Relaxed structures: amorphous Ta58Bi42 oxide

A learned potential made each cell by melting and quenching, and DFT then relaxed it at 0 K.

A cell of the glass, with its volume free (Bi13O67Ta19), relaxed in r2SCAN+rVV10:
99
Lattice="11.4405 0 0 0 11.4405 0 0 0 11.4405" pbc="T T T"
O 6.545 3.055 0.006
O 3.349 8.629 0.054
O 11.24 8.286 0.207
O 8.898 0.684 0.277
Bi 3.626 6.531 0.376
O 8.445 6.434 0.603
Ta 10.505 6.664 0.563
O 5.891 9.946 0.801
Ta 8.225 2.364 0.894
O 3.699 3.658 1.032
O 0.775 5.903 1.04
O 1.168 10.504 1.106
Bi 11.354 1.774 1.186
O 5.683 5.569 1.28
Bi 7.86 10.602 1.439
Ta 5.584 3.733 1.476
O 6.991 1.081 1.98
O 2.36 1.276 2.254
O 9.541 2.423 2.339
O 0.913 3.352 2.283
O 10.169 5.184 2.325
O 7.357 3.644 2.367
O 3.613 7.337 2.443
Bi 7.67 7.375 2.373
O 9.767 7.79 2.482
Ta 2.891 3.001 2.702
Ta 1.56 10.938 2.822
O 11.295 0.538 2.933
Ta 0.564 5.281 2.884
O 2.557 5.055 3.015
O 4.854 2.735 3.05
Bi 4.9 9.206 3.055
O 3.328 10.46 3.24
O 0.59 6.997 3.658
Bi 8.916 4.074 3.82
O 7.89 5.963 3.891
O 0.538 9.682 3.959
O 6.425 10.639 3.991
Ta 3.483 6.465 4.165
Ta 10.682 8.402 4.2
Bi 6.377 1.351 4.28
O 5.115 5.634 4.289
O 9.018 9.402 4.497
O 2.608 3.069 4.612
O 0.148 4.503 4.724
O 6.78 7.969 4.841
O 1.666 0.513 4.924
Bi 11.108 1.636 4.935
O 3.942 8.161 4.887
O 4.533 1.164 5.42
Ta 6.604 6.182 5.549
O 6.876 4.124 5.573
Ta 7.447 9.766 5.643
O 2.454 5.879 5.679
Ta 2.825 1.598 5.963
O 10.826 7.939 5.987
O 7.782 0.157 6.08
O 9.141 2.764 6.249
Ta 1.344 4.42 6.245
O 10.468 0.229 6.353
O 0.963 2.527 6.514
O 5.568 9.739 6.479
O 8.076 5.922 6.739
O 5.267 6.773 6.821
Ta 4.311 8.48 7.006
O 2.468 8.827 6.968
O 3.152 3.602 7.081
O 8.185 9.021 7.203
Ta 7.819 3.797 7.274
Bi 0.587 9.824 7.307
Ta 9.083 1.034 7.529
O 2.7 0.737 7.648
O 0.363 5.092 7.629
Bi 9.913 6.755 8.011
O 7.522 2.084 8.059
O 6.106 4.246 8.243
O 10.314 1.887 8.642
Ta 4.289 3.835 8.604
O 9.101 4.512 8.556
O 8.978 11.047 8.751
O 4.381 8.682 8.861
O 10.635 8.887 8.853
Ta 8.176 9.371 9.23
O 8.11 7.388 9.254
O 1.379 10.597 9.266
O 3.957 2.232 9.464
Ta 2.63 0.694 9.587
Bi 10.858 3.706 9.567
O 6.488 9.918 9.567
O 3.768 5.182 9.663
O 10.462 6.028 10.27
Bi 7.018 5.973 10.436
O 1.408 1.649 10.538
O 3.914 11.095 10.494
Ta 4.825 9.409 10.645
Bi 11.095 10.164 10.692
O 5.589 7.453 10.967
O 8.778 9.464 11.043
O 9.462 3.295 11.235

A cell of the glass, with its volume free (Bi13O67Ta19), relaxed in r2SCAN+rVV10:
99
Lattice="11.2667 0 0 0 11.2667 0 0 0 11.2667" pbc="T T T"
Ta 9.895 7.161 0.009
O 6.076 4.426 0.084
Bi 3.344 0.06 0.438
O 1.089 3.068 0.506
O 3.208 7.511 0.658
O 8.533 5.74 0.95
O 8.897 0.003 1.119
O 9.359 2.811 1.074
O 0.182 6.307 1.092
O 6.409 1.794 1.159
O 3.703 2.203 1.173
O 3.674 4.912 1.198
O 5.845 6.642 1.535
O 5.053 10.604 1.563
O 10.152 8.277 1.689
Ta 8.082 1.602 1.825
Ta 1.813 2.517 2.1
O 1.896 0.628 2.167
Ta 4.047 6.491 2.172
O 1.557 9.244 2.356
Bi 5.217 3.252 2.487
Ta 0.645 7.599 2.47
Bi 9.418 4.531 2.566
O 7.138 9.268 2.755
Bi 9.152 9.945 2.911
O 4.304 8.262 3.018
O 7.718 3.308 3.068
O 2.114 6.464 3.109
Ta 5.371 9.72 3.174
O 0.294 2.661 3.257
O 2.913 3.466 3.344
O 8.2 0.717 3.58
O 4.582 5.483 3.757
Ta 1.756 10.542 3.828
O 11.242 11.261 3.836
O 3.759 10.881 3.907
O 5.396 1.619 4.036
O 8.605 6.329 4.006
O 11.015 7.802 4.079
Bi 2.793 5.114 4.825
O 2.028 1.008 4.958
Ta 11.237 1.687 4.976
O 9.697 2.793 5.083
O 5.674 9.462 5.147
Bi 7.634 2.103 5.198
Ta 4.027 1.092 5.254
Ta 9.618 7.054 5.304
O 1.76 9.419 5.269
O 11.035 5.755 5.491
O 3.566 2.922 5.789
O 3.704 7.266 5.776
O 9.201 8.958 5.801
O 10.609 0.425 6.274
O 0.806 2.879 6.286
Ta 5.179 8.268 6.5
O 3.981 11.053 6.63
O 5.54 1.768 6.717
O 6.546 7.058 6.652
O 8.87 6.099 6.892
Bi 1.81 7.966 6.945
O 8.094 0.665 7.041
O 5.305 4.929 6.957
Bi 10.651 4.401 7.138
Ta 9.585 10.273 7.236
O 7.672 3.517 7.324
Ta 4.564 3.3 7.437
Ta 7.191 5.377 7.51
O 11.055 9.087 7.675
O 1.008 5.509 7.925
O 3.743 8.346 8.004
O 5.792 9.438 7.993
Bi 1.531 1.625 8.064
O 2.114 10.221 8.255
Ta 7.119 1.644 8.438
O 2.927 3.347 8.366
O 8.425 9.635 8.529
Ta 4.093 10.562 8.516
O 10.632 11.232 8.86
O 5.691 2.993 8.977
O 5.983 0.307 9.108
O 0.185 2.907 9.21
O 7.233 5.631 9.287
O 3.475 0.896 9.369
Ta 0.602 9.734 9.464
O 1.748 8.038 9.638
O 8.427 1.733 9.704
O 3.58 5.779 9.685
Bi 1.053 4.999 9.996
O 10.344 5.839 9.997
Bi 6.866 9.485 9.972
Ta 3.604 7.608 10.093
O 4.138 9.625 10.222
O 5.62 7.462 10.28
O 10.582 8.672 10.404
Bi 10.465 1.461 10.652
Bi 4.147 3.734 10.667
O 8.099 7.717 10.834
O 1.078 10.992 10.76
Ta 6.825 6.153 11.251

A cell of the glass, with its volume free (Bi13O67Ta19), relaxed in r2SCAN+rVV10:
99
Lattice="11.6455 0 0 0 11.6455 0 0 0 11.6455" pbc="T T T"
Ta 1.967 9.084 0.028
O 8.821 1.519 0.094
Ta 7.218 5.717 0.114
O 8.265 7.221 0.091
O 6.087 3.798 0.408
Bi 9.334 9.137 0.393
Ta 4.045 3.257 0.56
O 3.236 7.806 0.551
O 4.406 1.415 0.71
O 2.178 3.227 0.936
Bi 5.297 10.028 0.922
O 5.592 6.59 1.008
O 10.521 11.379 1.101
Ta 0.35 3.782 1.228
O 10.072 3.486 1.492
O 1.006 9.802 1.477
O 7.931 10.628 1.529
Ta 8.818 0.595 1.799
O 7.74 5.035 1.879
O 0.788 5.492 1.917
Ta 6.647 3.564 2.284
Bi 3.849 6.264 2.325
O 7.442 1.842 2.417
O 4.686 3.815 2.422
Ta 11.429 10.87 2.797
O 4.322 8.363 2.891
O 0.473 2.805 2.998
O 9.929 0.393 3.362
Bi 0.058 6.768 3.479
O 10.789 9.348 3.546
O 1.135 11.529 3.887
O 6.738 4.092 4.114
O 2.063 7.018 4.288
O 4.792 6.253 4.438
O 11.338 5.106 4.645
Ta 0.484 3.379 4.748
O 2.224 4.265 4.847
Ta 4.242 8.486 4.768
O 3.181 9.953 5.047
Bi 2.793 0.489 5.094
O 5.859 9.263 5.318
Ta 5.867 4.962 5.526
O 10.526 2.878 5.718
O 8.623 10.103 5.743
Ta 2.636 5.861 5.841
O 1.284 1.935 5.867
O 6.463 0.407 5.988
O 9.994 7.554 6.083
Bi 10.736 9.505 6.062
O 7.086 5.979 6.347
O 5.828 3.126 6.413
O 3.58 7.602 6.352
Ta 7.021 10.245 6.517
O 4.201 5.072 6.635
O 1.376 5.848 7.11
O 2.26 11.611 7.102
Ta 7.092 1.776 7.207
O 9.028 1.216 7.304
O 8.107 3.488 7.274
Ta 9.946 3.03 7.508
O 0.803 8.727 7.593
Bi 8.854 6.786 7.681
O 3.198 2.632 7.774
O 10.156 4.968 7.916
O 6.977 8.805 7.878
Bi 2.984 9.27 7.937
Ta 1.593 1.65 7.951
O 0.338 3.151 8.051
O 10.106 9.758 8.153
O 7.299 11.269 8.264
Bi 4.85 3.807 8.482
O 4.841 10.36 8.689
O 0.011 0.528 8.846
O 6.115 1.946 8.786
Bi 0.318 5.354 9.1
O 10.621 7.199 9.154
Bi 9.447 11.595 9.207
Ta 11.565 8.855 9.274
O 9.806 2.526 9.418
O 3.466 7.468 9.377
Ta 6.462 9.769 9.539
O 2.243 1.257 9.742
O 1.714 9.807 9.803
O 6.042 5.982 10.147
Bi 4.409 0.745 10.183
O 4.103 2.992 10.331
O 8.257 9.607 10.304
O 10.818 10.116 10.561
O 8.411 4.513 10.834
Ta 4.448 6.811 10.813
Bi 0.71 0.359 10.947
O 0.682 7.879 10.915
O 5.578 8.612 10.877
O 6.2 11.159 10.941
O 11.229 4.563 11.123
Ta 9.703 3.177 11.215
O 3.638 5.251 11.499
O 11.546 2.19 11.575
O 3.423 10.465 11.626
